Relaxed crystal structures

K3DyAs2S8 (C2/c), relaxed in r2SCAN+rVV10:
{"group": "C2/c", "cell": {"a": 10.307, "b": 18.514, "c": 8.729, "beta": 116.56}, "sites": [["K", "4a", 0, 0, 0], ["K", "4e", 0, 0.2358, 0.25], ["K", "4e", 0, 0.4943, 0.25], ["Dy", "4e", 0, 0.7433, 0.25], ["As", "8f", 0.2197, 0.3778, 0.1013], ["S", "8f", 0.0125, 0.3559, 0.5211], ["S", "8f", 0.1788, 0.1759, 0.651], ["S", "8f", 0.2007, 0.1732, 0.065], ["S", "8f", 0.2462, 0.0084, 0.874]]}
